Relaxed structures: Pnnm CaBr2(110) on Pnma LaLuO3(111)

2 cells of CaBr2(110) on 1 of LaLuO3(111), with [001] along [10-1]; the film is strained by −2.5% and −4.5% in the plane and +1.1% along its normal. The learned potential PET-MAD placed the film on the substrate, for up to three pairs of terminations. DFT then relaxed up to 6 Å on each side of the interface, with the rest of the substrate held and the rest of the film rigid, and the same atoms of each slab alone.

The interface (32 Br, 16 Ca, 20 La, 20 Lu and 60 O atoms), relaxed in r2SCAN+rVV10:
148
Lattice="8.2981 0 0 4.023 9.2741 0 0 0 51.2" pbc="T T F"
La 10.28 6.713 6.664
O 9.809 4.368 6.841
O 3.293 1.535 7.046
O 8.482 7.993 7.096
O 5.776 3.129 7.313
Lu 3.611 3.63 7.273
O 11.488 8.651 7.412
Lu 7.811 3.743 7.464
La 5.489 0.755 7.826
O 3.959 5.691 7.865
La 1.821 0.749 8.454
O 8.501 2.415 8.883
O 7.505 5.193 8.874
O 9.903 6.753 8.955
Lu 7.853 7.343 9.121
Lu 3.648 7.476 9.196
O 3.366 3.24 9.352
O 3.99 0.241 9.532
O 5.747 7.716 9.623
La 5.42 4.726 9.944
La 9.876 4.677 9.982
O 11.288 9.118 10.422
O 3.424 5.972 10.803
O 5.838 2.602 10.936
Lu 3.807 1.824 11.016
Lu 7.871 1.835 10.96
O 1.706 1.2 11.146
O 8.208 7.01 11.272
O 8.598 3.811 11.737
La 6.045 8.281 12.068
O 5.838 5.304 12.241
La 10.083 8.23 12.171
O 3.504 3.405 12.547
O 4.278 0.472 12.632
Lu 3.771 5.564 12.867
Lu 7.92 5.564 12.867
O 7.539 1.381 13.101
O 4.037 7.722 13.187
O 10.001 5.823 13.493
La 5.756 2.897 13.563
La 1.496 2.846 13.665
O 7.249 7.29 14.051
O 7.539 4.176 14.499
O 1.815 0.655 14.553
Lu 3.897 -0.001 14.722
Lu 8.046 -0.001 14.722
O 4.278 5.097 14.944
O 10.001 8.617 14.89
O 4.567 1.982 15.392
La 10.32 6.427 15.778
La 6.06 6.376 15.88
O 1.815 3.45 15.951
O 7.779 1.55 16.256
O 4.278 7.891 16.342
Lu 3.897 3.709 16.576
Lu 8.046 3.709 16.576
O 7.539 8.801 16.811
O 8.312 5.867 16.896
O 5.978 3.968 17.202
La 1.733 1.042 17.273
La 5.772 0.991 17.375
O 3.226 5.436 17.76
O 3.516 2.321 18.208
O 10.114 8.075 18.263
Lu 3.897 7.419 18.431
Lu 8.046 7.419 18.431
O 5.978 6.763 18.599
O 8.553 3.242 18.654
O 0.544 0.128 19.102
La 6.306 4.603 19.524
La 2.024 4.514 19.563
O 6.084 1.526 19.725
O 8.586 6.069 20.027
O 7.745 8.987 19.958
Lu 4.012 1.862 20.327
Lu 8.185 1.864 20.308
O 3.509 6.958 20.474
O 4.289 3.996 20.584
La 10.057 8.466 20.856
O 1.953 2.037 20.993
La 5.773 8.385 21.108
O 7.542 3.609 21.429
O 6.096 6.208 21.795
O 7.829 0.423 21.933
O 10.244 4.819 22.116
Lu 3.95 5.584 22.082
Lu 8.245 5.625 22.155
O 4.426 1.442 22.545
O 8.756 7.665 22.631
La 2.261 2.814 23.232
La 6.457 2.908 23.389
O 3.995 7.238 23.469
O 4.602 4.354 23.728
Lu 8.236 0.038 23.935
O 6.194 8.988 23.91
Lu 8.333 9.159 23.887
O 7.457 5.006 24.011
O 8.645 2.107 24.158
La 5.78 6.319 24.524
O 6.196 0.499 24.859
Br 2.211 4.432 26.238
Br 6.096 3.799 26.59
Br 8.103 7.624 26.84
Ca 6.292 0.672 26.985
Br 4.039 7.612 27.133
Ca 8.365 4.724 27.99
Ca 4.038 4.617 28.345
Ca 6.117 9.128 28.336
Br 4.117 1.748 28.647
Br 8.451 1.88 28.558
Br 6.274 5.388 29.982
Br 10.243 5.358 30.076
Br 10.285 9.077 31.045
Br 6.122 8.916 31.094
Br 4.122 2.894 32.56
Br 8.271 2.894 32.56
Ca 4.178 0.11 32.953
Ca 8.327 0.11 32.953
Ca 6.189 4.747 32.952
Ca 10.338 4.747 32.952
Br 4.107 6.6 33.348
Br 8.256 6.6 33.348
Br 2.105 0.396 34.905
Br 6.254 0.396 34.905
Br 2.042 4.255 35.82
Br 6.191 4.255 35.82
Br 4.061 7.324 37.38
Br 8.21 7.324 37.38
Ca 4.117 4.54 37.772
Ca 8.267 4.54 37.772
Ca 6.129 9.178 37.772
Ca 10.278 9.178 37.772
Br 4.173 1.756 38.167
Br 8.322 1.756 38.167
Br 6.192 4.991 39.677
Br 10.341 4.991 39.677
Br 6.112 8.604 40.656
Br 10.261 8.604 40.656
Br 4.112 2.577 41.942
Br 8.261 2.577 41.942
Ca 2.032 4.412 42.439
Ca 6.182 4.412 42.439
Ca 4.038 9.014 42.686
Ca 8.187 9.014 42.686
Br 4.099 6.102 43.443
Br 8.248 6.102 43.443
Br 2.09 0.296 44.461
Br 6.238 0.296 44.461

The strained slab of Pnnm CaBr2(110) alone (32 Br and 16 Ca atoms), relaxed in r2SCAN+rVV10:
48
Lattice="8.2981 0 0 4.023 9.2741 0 0 0 32" pbc="T T F"
Br 2.078 4.481 6.9
Br 6.228 4.474 6.904
Br 4.09 7.952 7.935
Br 8.243 7.951 7.933
Ca 4.151 5.038 8.675
Ca 8.302 5.037 8.676
Ca 2.136 0.371 8.926
Ca 6.284 0.377 8.926
Br 4.202 2.208 9.426
Br 8.356 2.207 9.425
Br 6.228 5.445 10.706
Br 10.377 5.446 10.707
Br 6.147 9.072 11.688
Br 10.296 9.075 11.687
Br 4.142 3.029 13.199
Br 8.291 3.029 13.199
Ca 4.198 0.245 13.592
Ca 8.347 0.245 13.592
Ca 6.209 4.883 13.591
Ca 10.358 4.883 13.591
Br 4.128 6.735 13.986
Br 8.277 6.735 13.986
Br 2.125 0.531 15.544
Br 6.274 0.531 15.544
Br 2.063 4.391 16.459
Br 6.212 4.391 16.459
Br 4.082 7.46 18.019
Br 8.231 7.46 18.019
Ca 2.126 0.039 18.41
Ca 6.275 0.039 18.41
Ca 4.138 4.675 18.411
Ca 8.287 4.675 18.411
Br 4.194 1.892 18.806
Br 8.343 1.892 18.806
Br 6.212 5.126 20.316
Br 10.361 5.126 20.316
Br 6.132 8.739 21.295
Br 10.281 8.739 21.295
Br 4.133 2.712 22.58
Br 8.282 2.712 22.58
Ca 2.053 4.547 23.078
Ca 6.202 4.547 23.078
Ca 4.059 9.15 23.325
Ca 8.208 9.15 23.325
Br 4.119 6.238 24.081
Br 8.268 6.238 24.081
Br 2.11 0.431 25.1
Br 6.259 0.431 25.1
